Relaxed surfaces of La2Rh2Au (P4/mbm)

Miller indices refer to the conventional cell with roughly a = 7.7 Å, c = 3.9 Å. A slab's termination, or an adsorbate's site, needn't be the most stable one. Unless it was free, the lattice is the bulk crystal's, which may come from another functional.

A (201) slab with N added as an adsorbate (6 Au, 12 La, 1 N and 12 Rh atoms), relaxed in RPBE with the first 16 atoms held:
31
Lattice="7.684 0 0 0 11.0289 0 0 0 22.6172" pbc="T T F"
Rh 6.635 1.145 7.011
La 5.11 3.373 6.962
Rh 4.891 6.66 7.011
La 6.416 8.888 6.962
Au 3.871 0.176 7.444
Au 7.655 5.691 7.444
La 1.25 2.537 7.607
La 2.592 8.052 7.607
Rh 2.959 4.686 7.871
Rh 0.883 10.201 7.871
Rh 6.583 3.599 9.434
Rh 4.943 9.114 9.434
La 6.323 0.617 9.758
La 5.204 6.131 9.758
Au 3.842 2.998 10.059
Au 0 8.513 10.059
La 1.408 5.38 10.349
La 2.459 10.916 10.375
Rh 1.103 2.42 10.607
Rh 2.748 7.917 10.609
Rh 4.66 1.284 12.243
Rh 7 6.597 12.195
La 6.358 3.531 12.443
La 5.249 8.982 12.56
Au 7.571 0.419 12.675
Au 3.937 5.899 12.691
La 1.383 8.206 13.131
Rh 1.268 4.87 13.221
Rh 2.439 10.672 13.225
La 2.422 2.738 13.268
N 4.394 10.805 13.475

A (201) slab with N added as an adsorbate (6 Au, 12 La, 1 N and 12 Rh atoms), relaxed in RPBE with the first 16 atoms held:
31
Lattice="7.684 0 0 0 11.0289 0 0 0 22.6172" pbc="T T F"
Rh 6.635 1.145 7.011
La 5.11 3.373 6.962
Rh 4.891 6.66 7.011
La 6.416 8.888 6.962
Au 3.871 0.176 7.444
Au 7.655 5.691 7.444
La 1.25 2.537 7.607
La 2.592 8.052 7.607
Rh 2.959 4.686 7.871
Rh 0.883 10.201 7.871
Rh 6.583 3.599 9.434
Rh 4.943 9.114 9.434
La 6.323 0.617 9.758
La 5.204 6.131 9.758
Au 3.842 2.998 10.059
Au 0 8.513 10.059
La 2.469 10.91 10.361
Rh 1.159 2.475 10.496
La 1.362 5.44 10.456
Rh 2.704 7.896 10.487
Rh 4.835 0.957 12.156
Rh 6.489 6.898 12.243
La 5.209 9.065 12.463
La 6.336 3.518 12.609
Au 7.631 0.349 12.681
Au 3.864 5.862 12.708
Rh 2.594 10.509 13.126
La 2.395 2.638 13.261
La 1.446 8.212 13.288
Rh 1.063 5.804 13.366
N 0.624 3.862 13.633

A (201) slab (6 Au, 12 La and 12 Rh atoms), relaxed in RPBE with the first 16 atoms held:
30
Lattice="7.684 0 0 0 11.0289 0 0 0 22.6172" pbc="T T F"
Rh 6.635 1.145 7.011
La 5.11 3.373 6.962
Rh 4.891 6.66 7.011
La 6.416 8.888 6.962
Au 3.871 0.176 7.444
Au 7.655 5.691 7.444
La 1.25 2.537 7.607
La 2.592 8.052 7.607
Rh 2.959 4.686 7.871
Rh 0.883 10.201 7.871
Rh 6.583 3.599 9.434
Rh 4.943 9.114 9.434
La 6.323 0.617 9.758
La 5.204 6.131 9.758
Au 3.842 2.998 10.059
Au 0 8.513 10.059
La 1.366 5.378 10.357
La 2.479 10.896 10.352
Rh 1.101 2.399 10.692
Rh 2.738 7.912 10.684
Rh 4.729 1.315 12.245
Rh 6.794 6.829 12.249
La 6.435 3.47 12.509
La 5.093 8.988 12.504
Au 0.017 0.312 12.679
Au 3.827 5.831 12.677
Rh 1.064 4.875 13.094
Rh 2.784 10.382 13.088
La 2.575 2.635 13.16
La 1.265 8.148 13.159
